Relaxed structures from a DFT study of an adlayer of Cp on Si-terminated PtSi(011) (axes b < a < c)

They can include metastable forms and reference structures, such as a clean host or a free molecule. Learned potentials proposed many of the starting structures, and made any amorphous part.

A slab (C15H15Pt48Si48), relaxed in rev-vdW-DF2 with the first 48 atoms held:
126
Lattice="13.2958 0 0 -5.9615 11.8844 0 0 0 27.5" pbc="T T F"
Si 6.135 1.099 6
Si 12.101 1.52 6
Si 1.321 4.07 6
Si 7.286 4.491 6
Si -3.494 7.041 6
Si 2.472 7.462 6
Si 4.988 10.012 6
Si -2.342 10.433 6
Pt 3.877 0.831 6.859
Pt 8.06 2.352 6.859
Pt -0.938 3.802 6.859
Pt 3.245 5.323 6.859
Pt 7.544 6.773 6.859
Pt -1.569 8.294 6.859
Pt 2.729 9.744 6.859
Pt 6.912 11.265 6.859
Pt 10.164 0.376 7.21
Pt 1.167 1.826 7.21
Pt 5.35 3.347 7.21
Pt 9.648 4.797 7.21
Pt 0.535 6.318 7.21
Pt 4.834 7.768 7.21
Pt -4.279 9.289 7.21
Pt 0.019 10.739 7.21
Si 7.906 0.108 8.069
Si 10.422 2.658 8.069
Si 3.091 3.079 8.069
Si 5.607 5.629 8.069
Si -1.723 6.051 8.069
Si 0.793 8.601 8.069
Si 6.758 9.022 8.069
Si -4.021 11.572 8.069
Si 4.608 0.151 9.099
Si 7.124 2.701 9.099
Si -0.206 3.122 9.099
Si 2.31 5.672 9.099
Si 8.275 6.093 9.099
Si -2.505 8.643 9.099
Si 3.461 9.065 9.099
Si 5.977 11.615 9.099
Pt 0.567 0.984 9.958
Pt 4.866 2.433 9.958
Pt 9.049 3.955 9.958
Pt 0.051 5.405 9.958
Pt 4.234 6.926 9.958
Pt 8.533 8.376 9.958
Pt -0.58 9.897 9.958
Pt 3.719 11.347 9.958
Pt 2.134 3.437 10.248
Pt 6.352 4.924 10.247
Pt -2.684 6.417 10.25
Pt 6.946 0.475 10.255
Pt 11.172 1.955 10.257
Pt 1.542 7.889 10.256
Pt 5.802 9.388 10.261
Pt -3.273 10.871 10.268
Si 2.835 1.294 11.13
Si 8.917 1.66 11.094
Si -1.948 4.264 11.087
Si 4.105 4.61 11.119
Si 6.537 7.23 11.091
Si -0.712 7.602 11.095
Si 1.714 10.203 11.089
Si 7.789 10.561 11.125
Si -0.443 1.203 12.279
Si 5.48 1.635 12.293
Si 8.012 4.198 12.274
Si 0.682 4.586 12.3
Si 3.19 7.15 12.282
Si 9.165 7.59 12.291
Si -1.625 10.156 12.282
Si 4.35 10.524 12.288
Pt 10.471 0.943 12.993
Pt 1.533 2.429 13.01
Pt 5.673 3.938 13.02
Pt 10.013 5.396 12.992
Pt 0.838 6.888 13.02
Pt 5.191 8.351 12.994
Pt 0.375 11.344 13
Pt -3.945 9.883 13.083
Pt 3.539 0.413 13.228
Pt 7.802 1.939 13.204
Pt -1.272 3.334 13.21
Pt 2.995 4.881 13.235
Pt 7.226 6.344 13.229
Pt -1.82 7.884 13.211
Pt 2.389 9.299 13.223
Pt 6.654 10.838 13.209
Si 9.747 3.172 14.102
Si -1.068 5.706 14.074
Si 4.94 6.139 14.112
Si 7.416 8.693 14.099
Si 0.112 9.13 14.104
Si 2.611 11.663 14.072
Si 1.258 0.184 14.2
Si 3.789 2.716 14.167
C -1.374 3.432 15.458
C 7.098 6.431 15.486
C 2.263 9.407 15.479
H -0.675 2.646 15.766
C -0.992 4.876 15.828
H 7.806 5.657 15.799
H 2.951 8.619 15.8
C 2.66 10.848 15.837
C 10.466 3.248 15.913
C 5.641 6.228 15.926
C 7.461 7.877 15.859
C 0.798 9.245 15.917
H 0.02 4.982 16.254
H 8.462 7.997 16.304
H 3.664 10.946 16.282
H 10.259 2.278 16.395
H 5.434 5.258 16.409
H 0.576 8.297 16.435
C 1.515 11.362 16.644
C 10.169 4.457 16.728
C -2.118 5.35 16.687
C 5.315 7.441 16.723
C 6.312 8.348 16.689
C 0.487 10.49 16.671
H 7.456 0.479 17.077
H -0.48 10.678 17.139
H -2.128 6.331 17.167
H 4.365 7.574 17.244
H 6.283 9.334 17.155
H 9.231 4.598 17.268

A slab (C15H15Pt48Si48), relaxed in rev-vdW-DF2 with the first 48 atoms held:
126
Lattice="13.2958 0 0 -5.9615 11.8844 0 0 0 27.5" pbc="T T F"
Si 6.135 1.099 6
Si 12.101 1.52 6
Si 1.321 4.07 6
Si 7.286 4.491 6
Si -3.494 7.041 6
Si 2.472 7.462 6
Si 4.988 10.012 6
Si -2.342 10.433 6
Pt 3.877 0.831 6.859
Pt 8.06 2.352 6.859
Pt -0.938 3.802 6.859
Pt 3.245 5.323 6.859
Pt 7.544 6.773 6.859
Pt -1.569 8.294 6.859
Pt 2.729 9.744 6.859
Pt 6.912 11.265 6.859
Pt 10.164 0.376 7.21
Pt 1.167 1.826 7.21
Pt 5.35 3.347 7.21
Pt 9.648 4.797 7.21
Pt 0.535 6.318 7.21
Pt 4.834 7.768 7.21
Pt -4.279 9.289 7.21
Pt 0.019 10.739 7.21
Si 7.906 0.108 8.069
Si 10.422 2.658 8.069
Si 3.091 3.079 8.069
Si 5.607 5.629 8.069
Si -1.723 6.051 8.069
Si 0.793 8.601 8.069
Si 6.758 9.022 8.069
Si -4.021 11.572 8.069
Si 4.608 0.151 9.099
Si 7.124 2.701 9.099
Si -0.206 3.122 9.099
Si 2.31 5.672 9.099
Si 8.275 6.093 9.099
Si -2.505 8.643 9.099
Si 3.461 9.065 9.099
Si 5.977 11.615 9.099
Pt 0.567 0.984 9.958
Pt 4.866 2.433 9.958
Pt 9.049 3.955 9.958
Pt 0.051 5.405 9.958
Pt 4.234 6.926 9.958
Pt 8.533 8.376 9.958
Pt -0.58 9.897 9.958
Pt 3.719 11.347 9.958
Pt 6.942 0.466 10.246
Pt 11.173 1.968 10.265
Pt 2.133 3.442 10.255
Pt 6.36 4.923 10.252
Pt -2.683 6.413 10.263
Pt 1.539 7.902 10.254
Pt 5.798 9.382 10.255
Pt -3.268 10.867 10.258
Si 2.871 1.287 11.097
Si 8.91 1.664 11.101
Si -1.964 4.276 11.118
Si 4.106 4.63 11.087
Si 6.541 7.227 11.094
Si -0.692 7.575 11.139
Si 1.698 10.199 11.107
Si 7.776 10.568 11.092
Si -0.45 1.245 12.266
Si 5.498 1.593 12.295
Si 8.023 4.157 12.29
Si 0.7 4.643 12.281
Si 3.214 7.185 12.276
Si 9.176 7.539 12.3
Si -1.606 10.079 12.291
Si 4.381 10.552 12.272
Pt 10.525 0.977 13.009
Pt 1.539 2.434 12.997
Pt 5.656 3.913 12.988
Pt 10.013 5.356 13.043
Pt 5.203 8.372 13.01
Pt -3.967 9.851 13.003
Pt 0.388 11.286 12.996
Pt 0.913 6.935 13.053
Pt 3.558 0.361 13.231
Pt 7.791 1.879 13.244
Pt -1.211 3.414 13.211
Pt 3.004 4.913 13.201
Pt 7.217 6.314 13.232
Pt -1.826 7.802 13.222
Pt 2.431 9.353 13.228
Pt 6.678 10.859 13.209
Si 1.276 0.217 14.094
Si 3.759 2.737 14.068
Si 9.816 3.111 14.086
Si 4.936 6.147 14.1
Si 7.431 8.684 14.075
Si 2.693 11.639 14.101
Si -0.99 5.691 14.216
Si 0.122 9.064 14.163
C 3.418 0.489 15.483
C 7.962 1.795 15.501
C 7.081 6.43 15.488
C 3.794 1.941 15.838
H 7.768 5.652 15.836
C 7.466 7.877 15.842
H -1.857 11.592 15.827
C 1.948 0.319 15.909
C 8.456 0.397 15.919
H 6.966 2.07 15.863
C 9.101 2.77 15.858
C 5.612 6.262 15.916
H 4.785 2.051 16.31
H 8.77 3.706 16.337
H 8.464 7.984 16.299
H 5.391 5.314 16.435
H -4.234 11.252 16.42
H 1.741 11.657 16.427
C 10.066 1.947 16.646
C 2.637 2.445 16.638
C 6.312 8.384 16.643
C 9.715 0.646 16.669
C 1.622 1.559 16.664
C 5.291 7.505 16.668
H 0.651 1.733 17.131
H 10.979 2.362 17.078
H 2.603 3.447 17.068
H 4.321 7.684 17.134
H 6.288 9.386 17.077
H 4.336 11.732 17.131

A slab (C15H15Pt48Si48), relaxed in rev-vdW-DF2 with the first 48 atoms held:
126
Lattice="13.2958 0 0 -5.9615 11.8844 0 0 0 27.5" pbc="T T F"
Si 6.135 1.099 6
Si 12.101 1.52 6
Si 1.321 4.07 6
Si 7.286 4.491 6
Si -3.494 7.041 6
Si 2.472 7.462 6
Si 4.988 10.012 6
Si -2.342 10.433 6
Pt 3.877 0.831 6.859
Pt 8.06 2.352 6.859
Pt -0.938 3.802 6.859
Pt 3.245 5.323 6.859
Pt 7.544 6.773 6.859
Pt -1.569 8.294 6.859
Pt 2.729 9.744 6.859
Pt 6.912 11.265 6.859
Pt 10.164 0.376 7.21
Pt 1.167 1.826 7.21
Pt 5.35 3.347 7.21
Pt 9.648 4.797 7.21
Pt 0.535 6.318 7.21
Pt 4.834 7.768 7.21
Pt -4.279 9.289 7.21
Pt 0.019 10.739 7.21
Si 7.906 0.108 8.069
Si 10.422 2.658 8.069
Si 3.091 3.079 8.069
Si 5.607 5.629 8.069
Si -1.723 6.051 8.069
Si 0.793 8.601 8.069
Si 6.758 9.022 8.069
Si -4.021 11.572 8.069
Si 4.608 0.151 9.099
Si 7.124 2.701 9.099
Si -0.206 3.122 9.099
Si 2.31 5.672 9.099
Si 8.275 6.093 9.099
Si -2.505 8.643 9.099
Si 3.461 9.065 9.099
Si 5.977 11.615 9.099
Pt 0.567 0.984 9.958
Pt 4.866 2.433 9.958
Pt 9.049 3.955 9.958
Pt 0.051 5.405 9.958
Pt 4.234 6.926 9.958
Pt 8.533 8.376 9.958
Pt -0.58 9.897 9.958
Pt 3.719 11.347 9.958
Pt 1.562 7.907 10.245
Pt 6.942 0.465 10.276
Pt 11.169 1.963 10.264
Pt 2.13 3.441 10.256
Pt 6.359 4.927 10.261
Pt -2.68 6.403 10.259
Pt 5.796 9.384 10.252
Pt -3.278 10.867 10.255
Si 2.869 1.288 11.093
Si 8.936 1.637 11.141
Si -1.976 4.258 11.134
Si 4.108 4.625 11.093
Si 6.534 7.231 11.097
Si -0.695 7.599 11.05
Si 1.699 10.218 11.124
Si 7.762 10.578 11.084
Si -0.472 1.26 12.282
Si 5.506 1.599 12.31
Si 8.033 4.151 12.294
Si 0.692 4.612 12.291
Si 3.214 7.186 12.274
Si 9.132 7.545 12.284
Si -1.626 10.138 12.271
Si 4.347 10.582 12.289
Pt 1.521 2.434 13.017
Pt 5.668 3.906 13.008
Pt 9.999 5.37 13.031
Pt 0.885 6.928 12.965
Pt 5.199 8.38 12.996
Pt -3.99 9.861 13.004
Pt 10.53 1.002 13.07
Pt -1.849 7.853 13.11
Pt 0.354 11.31 13.077
Pt 3.532 0.386 13.236
Pt 7.806 1.875 13.228
Pt 3.005 4.907 13.205
Pt 7.212 6.311 13.238
Pt 2.41 9.348 13.217
Pt 6.657 10.861 13.198
Pt -1.244 3.434 13.27
Si 1.251 0.209 14.101
Si 3.761 2.747 14.085
Si -1.034 5.774 14.103
Si 4.929 6.158 14.095
Si 7.412 8.686 14.077
Si 0.108 9 14.109
Si 9.746 3.127 14.201
Si 2.649 11.62 14.197
C 3.398 0.488 15.49
C 7.07 6.435 15.488
H 7.755 5.649 15.826
C 7.448 7.885 15.845
H -1.876 11.593 15.832
C 1.927 0.32 15.917
C 3.785 1.935 15.851
C 5.6 6.264 15.914
H 1.488 6.793 15.954
C -0.681 6.2 16.118
C 0.449 7.099 16.061
C -0.017 8.466 16.122
H 4.781 2.037 16.312
H 8.444 7.998 16.305
H 5.381 5.311 16.425
H -4.258 11.255 16.433
H -0.547 5.197 16.542
C -1.825 7.059 16.528
C -1.445 8.358 16.526
H 0.638 9.23 16.565
C 1.609 1.56 16.677
C 2.631 2.438 16.655
H -2.831 6.678 16.699
C 5.278 7.502 16.675
C 6.294 8.386 16.65
H -2.094 9.216 16.7
H 0.64 1.735 17.147
H 2.608 3.435 17.099
H 4.31 7.678 17.148
H 6.263 9.386 17.086

A slab (C15H15Pt48Si48), relaxed in rev-vdW-DF2 with the first 48 atoms held:
126
Lattice="13.2958 0 0 -5.9615 11.8844 0 0 0 27.5" pbc="T T F"
Si 6.135 1.099 6
Si 12.101 1.52 6
Si 1.321 4.07 6
Si 7.286 4.491 6
Si -3.494 7.041 6
Si 2.472 7.462 6
Si 4.988 10.012 6
Si -2.342 10.433 6
Pt 3.877 0.831 6.859
Pt 8.06 2.352 6.859
Pt -0.938 3.802 6.859
Pt 3.245 5.323 6.859
Pt 7.544 6.773 6.859
Pt -1.569 8.294 6.859
Pt 2.729 9.744 6.859
Pt 6.912 11.265 6.859
Pt 10.164 0.376 7.21
Pt 1.167 1.826 7.21
Pt 5.35 3.347 7.21
Pt 9.648 4.797 7.21
Pt 0.535 6.318 7.21
Pt 4.834 7.768 7.21
Pt -4.279 9.289 7.21
Pt 0.019 10.739 7.21
Si 7.906 0.108 8.069
Si 10.422 2.658 8.069
Si 3.091 3.079 8.069
Si 5.607 5.629 8.069
Si -1.723 6.051 8.069
Si 0.793 8.601 8.069
Si 6.758 9.022 8.069
Si -4.021 11.572 8.069
Si 4.608 0.151 9.099
Si 7.124 2.701 9.099
Si -0.206 3.122 9.099
Si 2.31 5.672 9.099
Si 8.275 6.093 9.099
Si -2.505 8.643 9.099
Si 3.461 9.065 9.099
Si 5.977 11.615 9.099
Pt 0.567 0.984 9.958
Pt 4.866 2.433 9.958
Pt 9.049 3.955 9.958
Pt 0.051 5.405 9.958
Pt 4.234 6.926 9.958
Pt 8.533 8.376 9.958
Pt -0.58 9.897 9.958
Pt 3.719 11.347 9.958
Pt 6.946 0.473 10.258
Pt 11.171 1.952 10.254
Pt 2.135 3.44 10.253
Pt 6.354 4.93 10.252
Pt -2.683 6.414 10.26
Pt 1.544 7.897 10.262
Pt 5.799 9.383 10.263
Pt -3.265 10.876 10.267
Si 2.842 1.3 11.125
Si 8.916 1.661 11.092
Si -1.947 4.26 11.082
Si 4.119 4.608 11.129
Si 6.507 7.232 11.097
Si -0.709 7.602 11.101
Si 1.722 10.202 11.1
Si 7.788 10.566 11.109
Si -0.446 1.205 12.268
Si 5.507 1.652 12.292
Si 8.032 4.21 12.279
Si 0.69 4.582 12.291
Si 3.213 7.133 12.281
Si 9.199 7.587 12.284
Si -1.603 10.154 12.281
Si 4.357 10.508 12.294
Pt 10.472 0.936 12.989
Pt 1.538 2.415 13.016
Pt 5.718 3.954 13.034
Pt 10.018 5.399 13.035
Pt 0.848 6.885 13.015
Pt -3.925 9.89 13.045
Pt 0.391 11.342 13.005
Pt 5.207 8.34 13.06
Pt 3.559 0.425 13.217
Pt 7.822 1.945 13.213
Pt -1.265 3.336 13.2
Pt 2.989 4.855 13.213
Pt 7.234 6.393 13.197
Pt -1.802 7.883 13.227
Pt 2.414 9.284 13.236
Pt 6.654 10.833 13.194
Si 9.765 3.171 14.121
Si -1.046 5.7 14.092
Si 4.925 6.09 14.132
Si 7.453 8.713 14.1
Si 0.134 9.127 14.111
Si 2.619 11.658 14.079
Si 1.262 0.169 14.172
Si 3.796 2.719 14.195
C -1.327 3.388 15.441
C 2.286 9.402 15.49
H -0.63 2.595 15.735
C -0.93 4.823 15.828
H 2.976 8.617 15.819
C 2.669 10.85 15.845
C 10.518 3.205 15.918
H 9.011 6.721 15.945
C 0.819 9.234 15.924
C 7.679 8.569 16.039
H 0.093 4.917 16.227
C 8.054 7.148 16.236
H 8.415 9.35 16.278
H 3.669 10.962 16.296
H 10.313 2.227 16.385
H 0.6 8.282 16.436
C 6.325 8.681 16.615
C -2.033 5.283 16.724
H 5.753 9.606 16.651
C 0.5 10.473 16.682
C 1.519 11.354 16.653
C 10.247 4.398 16.763
C 6.981 6.49 16.779
H 6.921 5.42 16.979
C 5.914 7.436 17.014
H 7.455 0.471 17.088
H -2.026 6.252 17.227
H -0.467 10.651 17.153
H 9.316 4.54 17.314
H 4.944 7.189 17.444

A slab (C20H20Pt48Si48), relaxed in rev-vdW-DF2 with the first 48 atoms held:
136
Lattice="13.2958 0 0 -5.9615 11.8844 0 0 0 27.5" pbc="T T F"
Si 6.135 1.099 6
Si 12.101 1.52 6
Si 1.321 4.07 6
Si 7.286 4.491 6
Si -3.494 7.041 6
Si 2.472 7.462 6
Si 4.988 10.012 6
Si -2.342 10.433 6
Pt 3.877 0.831 6.859
Pt 8.06 2.352 6.859
Pt -0.938 3.802 6.859
Pt 3.245 5.323 6.859
Pt 7.544 6.773 6.859
Pt -1.569 8.294 6.859
Pt 2.729 9.744 6.859
Pt 6.912 11.265 6.859
Pt 10.164 0.376 7.21
Pt 1.167 1.826 7.21
Pt 5.35 3.347 7.21
Pt 9.648 4.797 7.21
Pt 0.535 6.318 7.21
Pt 4.834 7.768 7.21
Pt -4.279 9.289 7.21
Pt 0.019 10.739 7.21
Si 7.906 0.108 8.069
Si 10.422 2.658 8.069
Si 3.091 3.079 8.069
Si 5.607 5.629 8.069
Si -1.723 6.051 8.069
Si 0.793 8.601 8.069
Si 6.758 9.022 8.069
Si -4.021 11.572 8.069
Si 4.608 0.151 9.099
Si 7.124 2.701 9.099
Si -0.206 3.122 9.099
Si 2.31 5.672 9.099
Si 8.275 6.093 9.099
Si -2.505 8.643 9.099
Si 3.461 9.065 9.099
Si 5.977 11.615 9.099
Pt 0.567 0.984 9.958
Pt 4.866 2.433 9.958
Pt 9.049 3.955 9.958
Pt 0.051 5.405 9.958
Pt 4.234 6.926 9.958
Pt 8.533 8.376 9.958
Pt -0.58 9.897 9.958
Pt 3.719 11.347 9.958
Pt 6.945 0.473 10.256
Pt 11.167 1.946 10.259
Pt 2.131 3.444 10.256
Pt 6.353 4.917 10.259
Pt -2.683 6.415 10.256
Pt 1.538 7.888 10.259
Pt 5.798 9.386 10.256
Pt -3.276 10.859 10.259
Si 2.861 1.288 11.088
Si 8.914 1.658 11.102
Si -1.953 4.259 11.088
Si 4.099 4.629 11.102
Si 6.529 7.231 11.088
Si -0.715 7.6 11.102
Si 1.715 10.202 11.088
Si 7.767 10.571 11.102
Si -0.477 1.214 12.272
Si 5.481 1.617 12.291
Si 8.005 4.185 12.272
Si 0.666 4.588 12.292
Si 3.191 7.156 12.272
Si 9.148 7.559 12.291
Si -1.624 10.127 12.272
Si 4.334 10.53 12.291
Pt 10.461 0.945 13.019
Pt 1.521 2.417 12.998
Pt 5.647 3.916 13.019
Pt 10.002 5.388 12.997
Pt 0.832 6.887 13.019
Pt 5.188 8.359 12.998
Pt -3.982 9.858 13.019
Pt 0.374 11.33 12.997
Pt 3.534 0.376 13.222
Pt 7.792 1.935 13.22
Pt -1.28 3.347 13.223
Pt 2.978 4.906 13.221
Pt 7.201 6.318 13.222
Pt -1.837 7.877 13.22
Pt 2.387 9.289 13.222
Pt 6.645 10.848 13.221
Si 1.256 0.201 14.114
Si 3.742 2.743 14.082
Si 9.737 3.173 14.113
Si -1.073 5.714 14.082
Si 4.922 6.144 14.114
Si 7.409 8.685 14.082
Si 0.108 9.115 14.114
Si 2.594 11.656 14.082
C 3.429 0.471 15.469
C -1.387 3.444 15.47
C 7.095 6.414 15.469
C 2.28 9.385 15.47
C 3.813 1.914 15.839
H -0.687 2.664 15.784
C -1.003 4.886 15.839
H 7.796 5.634 15.782
C 7.48 7.856 15.839
H 2.981 8.606 15.783
C 2.665 10.828 15.839
H -1.832 11.576 15.782
C 1.973 0.286 15.925
C 10.452 3.259 15.925
C 5.639 6.229 15.925
C 0.824 9.201 15.926
H 4.825 2.016 16.265
H 0.009 4.989 16.266
H 8.492 7.958 16.265
H 3.677 10.93 16.265
H 10.246 2.291 16.413
H 5.433 5.261 16.413
H 0.618 8.233 16.413
H -4.194 11.202 16.413
C 1.675 1.498 16.735
C 2.686 2.39 16.694
C 10.154 4.472 16.734
C -2.131 5.364 16.693
C 5.342 7.441 16.735
C 6.352 8.333 16.694
C 0.527 10.414 16.734
C 1.537 11.306 16.694
H 7.485 0.406 17.165
H 2.673 3.375 17.167
H -2.145 6.349 17.165
H 6.338 9.318 17.166
H 0.735 1.645 17.268
H 9.213 4.619 17.267
H 4.4 7.588 17.268
H -0.414 10.561 17.267

A slab (C20H20Pt48Si48), relaxed in rev-vdW-DF2 with the first 48 atoms held:
136
Lattice="13.2958 0 0 -5.9615 11.8844 0 0 0 27.5" pbc="T T F"
Si 6.135 1.099 6
Si 12.101 1.52 6
Si 1.321 4.07 6
Si 7.286 4.491 6
Si -3.494 7.041 6
Si 2.472 7.462 6
Si 4.988 10.012 6
Si -2.342 10.433 6
Pt 3.877 0.831 6.859
Pt 8.06 2.352 6.859
Pt -0.938 3.802 6.859
Pt 3.245 5.323 6.859
Pt 7.544 6.773 6.859
Pt -1.569 8.294 6.859
Pt 2.729 9.744 6.859
Pt 6.912 11.265 6.859
Pt 10.164 0.376 7.21
Pt 1.167 1.826 7.21
Pt 5.35 3.347 7.21
Pt 9.648 4.797 7.21
Pt 0.535 6.318 7.21
Pt 4.834 7.768 7.21
Pt -4.279 9.289 7.21
Pt 0.019 10.739 7.21
Si 7.906 0.108 8.069
Si 10.422 2.658 8.069
Si 3.091 3.079 8.069
Si 5.607 5.629 8.069
Si -1.723 6.051 8.069
Si 0.793 8.601 8.069
Si 6.758 9.022 8.069
Si -4.021 11.572 8.069
Si 4.608 0.151 9.099
Si 7.124 2.701 9.099
Si -0.206 3.122 9.099
Si 2.31 5.672 9.099
Si 8.275 6.093 9.099
Si -2.505 8.643 9.099
Si 3.461 9.065 9.099
Si 5.977 11.615 9.099
Pt 0.567 0.984 9.958
Pt 4.866 2.433 9.958
Pt 9.049 3.955 9.958
Pt 0.051 5.405 9.958
Pt 4.234 6.926 9.958
Pt 8.533 8.376 9.958
Pt -0.58 9.897 9.958
Pt 3.719 11.347 9.958
Pt 6.935 0.464 10.257
Pt 11.171 1.961 10.26
Pt 2.132 3.437 10.261
Pt 6.361 4.922 10.256
Pt -2.693 6.406 10.257
Pt 1.542 7.903 10.26
Pt 5.799 9.379 10.261
Pt -3.268 10.864 10.256
Si 2.875 1.282 11.101
Si 8.912 1.659 11.102
Si -1.948 4.261 11.091
Si 4.109 4.625 11.092
Si 6.542 7.224 11.101
Si -0.717 7.601 11.102
Si 1.719 10.203 11.091
Si 7.776 10.567 11.092
Si -0.439 1.228 12.264
Si 5.496 1.587 12.294
Si 8.013 4.136 12.294
Si 0.725 4.613 12.264
Si 3.228 7.17 12.264
Si 9.163 7.529 12.294
Si -1.616 10.079 12.294
Si 4.392 10.555 12.264
Pt 10.534 0.978 13.012
Pt 1.542 2.424 13.016
Pt 5.657 3.907 12.997
Pt 10.015 5.321 12.998
Pt 0.905 6.92 13.012
Pt 5.209 8.367 13.016
Pt -3.972 9.849 12.997
Pt 0.386 11.263 12.998
Pt 3.557 0.361 13.244
Pt 7.786 1.856 13.247
Pt -1.198 3.403 13.212
Pt 3.009 4.91 13.215
Pt 7.224 6.303 13.244
Pt -1.842 7.798 13.247
Pt 2.469 9.345 13.212
Pt 6.676 10.852 13.215
Si 1.274 0.205 14.106
Si 3.763 2.735 14.076
Si 9.818 3.102 14.077
Si -0.958 5.685 14.104
Si 4.941 6.147 14.106
Si 7.43 8.678 14.076
Si 0.189 9.044 14.077
Si 2.709 11.627 14.104
C 3.424 0.485 15.494
C 7.965 1.786 15.498
C 7.091 6.427 15.494
C -1.663 7.728 15.498
C 3.798 1.939 15.847
C 7.466 7.881 15.847
C 1.954 0.311 15.922
C 8.47 0.392 15.921
H 6.97 2.054 15.867
C 9.099 2.771 15.851
H 7.78 5.657 15.858
C -1.158 6.334 15.921
C 5.621 6.253 15.922
H -2.659 7.997 15.867
C -0.53 8.713 15.851
H -1.849 11.599 15.857
H 4.79 2.052 16.316
H 8.757 3.704 16.327
H 8.457 7.994 16.316
H -0.872 9.646 16.327
H 5.401 5.302 16.436
H -1.908 5.712 16.439
H -4.227 11.244 16.436
H 1.759 11.654 16.439
C 10.067 1.958 16.645
C 0.439 7.899 16.646
C 9.728 0.654 16.672
C 1.629 1.55 16.68
C 2.643 2.437 16.652
C 0.099 6.596 16.672
C 5.296 7.492 16.68
C 6.31 8.38 16.652
H 0.659 1.721 17.15
H 10.98 2.376 17.074
H 2.611 3.439 17.085
H 0.69 5.804 17.135
H 4.326 7.663 17.15
H 1.351 8.319 17.074
H 6.278 9.381 17.085
H 4.357 11.746 17.135

A slab (C20H20Pt48Si48), relaxed in rev-vdW-DF2 with the first 48 atoms held:
136
Lattice="13.2958 0 0 -5.9615 11.8844 0 0 0 27.5" pbc="T T F"
Si 6.135 1.099 6
Si 12.101 1.52 6
Si 1.321 4.07 6
Si 7.286 4.491 6
Si -3.494 7.041 6
Si 2.472 7.462 6
Si 4.988 10.012 6
Si -2.342 10.433 6
Pt 3.877 0.831 6.859
Pt 8.06 2.352 6.859
Pt -0.938 3.802 6.859
Pt 3.245 5.323 6.859
Pt 7.544 6.773 6.859
Pt -1.569 8.294 6.859
Pt 2.729 9.744 6.859
Pt 6.912 11.265 6.859
Pt 10.164 0.376 7.21
Pt 1.167 1.826 7.21
Pt 5.35 3.347 7.21
Pt 9.648 4.797 7.21
Pt 0.535 6.318 7.21
Pt 4.834 7.768 7.21
Pt -4.279 9.289 7.21
Pt 0.019 10.739 7.21
Si 7.906 0.108 8.069
Si 10.422 2.658 8.069
Si 3.091 3.079 8.069
Si 5.607 5.629 8.069
Si -1.723 6.051 8.069
Si 0.793 8.601 8.069
Si 6.758 9.022 8.069
Si -4.021 11.572 8.069
Si 4.608 0.151 9.099
Si 7.124 2.701 9.099
Si -0.206 3.122 9.099
Si 2.31 5.672 9.099
Si 8.275 6.093 9.099
Si -2.505 8.643 9.099
Si 3.461 9.065 9.099
Si 5.977 11.615 9.099
Pt 0.567 0.984 9.958
Pt 4.866 2.433 9.958
Pt 9.049 3.955 9.958
Pt 0.051 5.405 9.958
Pt 4.234 6.926 9.958
Pt 8.533 8.376 9.958
Pt -0.58 9.897 9.958
Pt 3.719 11.347 9.958
Pt -3.27 10.864 10.247
Pt 6.946 0.473 10.255
Pt 11.168 1.946 10.255
Pt 2.132 3.443 10.258
Pt 6.353 4.92 10.257
Pt -2.682 6.415 10.265
Pt 1.544 7.898 10.263
Pt 5.797 9.38 10.267
Si 2.872 1.29 11.089
Si 8.916 1.658 11.099
Si -1.954 4.258 11.085
Si 4.117 4.619 11.124
Si 6.498 7.228 11.095
Si -0.71 7.6 11.109
Si 1.72 10.204 11.097
Si 7.769 10.575 11.09
Si -0.471 1.211 12.271
Si 5.502 1.638 12.292
Si 8.017 4.196 12.276
Si 0.68 4.585 12.284
Si 3.228 7.141 12.276
Si 9.175 7.561 12.292
Si -1.606 10.132 12.277
Si 4.354 10.511 12.299
Pt 10.468 0.937 13.009
Pt 1.523 2.409 12.996
Pt 10.003 5.392 13.036
Pt 0.847 6.882 13.008
Pt -3.963 9.873 12.987
Pt 0.392 11.333 12.997
Pt 5.685 3.935 13.062
Pt 5.212 8.349 13.076
Pt 3.552 0.392 13.223
Pt 7.813 1.938 13.223
Pt -1.274 3.353 13.213
Pt 2.979 4.891 13.213
Pt 7.205 6.354 13.181
Pt -1.818 7.878 13.234
Pt 2.415 9.271 13.223
Pt 6.658 10.84 13.209
Si 1.272 0.198 14.116
Si 3.752 2.747 14.09
Si 9.753 3.168 14.123
Si -1.055 5.712 14.094
Si 7.454 8.683 14.089
Si 0.132 9.114 14.112
Si 2.61 11.648 14.08
Si 4.908 6.111 14.169
C 3.438 0.484 15.479
C -1.353 3.415 15.456
C 2.31 9.374 15.468
C 3.81 1.931 15.848
H -0.647 2.636 15.758
C -0.97 4.856 15.84
H 3.01 8.59 15.782
C 2.69 10.819 15.836
H -1.818 11.593 15.795
C 1.984 0.29 15.933
C 10.492 3.22 15.926
C 0.852 9.191 15.922
C 7.793 8.495 16.014
H 8.308 6.284 16.075
H 8.802 8.916 16.141
H 4.817 2.044 16.283
H 0.045 4.955 16.26
H 3.703 10.925 16.259
H 10.292 2.243 16.399
C 7.612 7.067 16.365
H 0.645 8.22 16.403
H -4.179 11.214 16.433
H 6.475 10.258 16.614
C 1.671 1.505 16.733
C 2.674 2.406 16.692
C -2.091 5.316 16.713
C 6.652 9.184 16.663
C 0.556 10.399 16.738
C 1.565 11.292 16.698
C 10.2 4.418 16.756
C 6.434 6.933 17.048
H 7.515 0.389 17.175
H 2.653 3.391 17.16
H -2.106 6.295 17.197
C 5.841 8.242 17.23
H 0.728 1.643 17.265
H 9.264 4.553 17.299
H -0.383 10.541 17.276
H 6.004 5.996 17.401
H 4.894 8.434 17.735
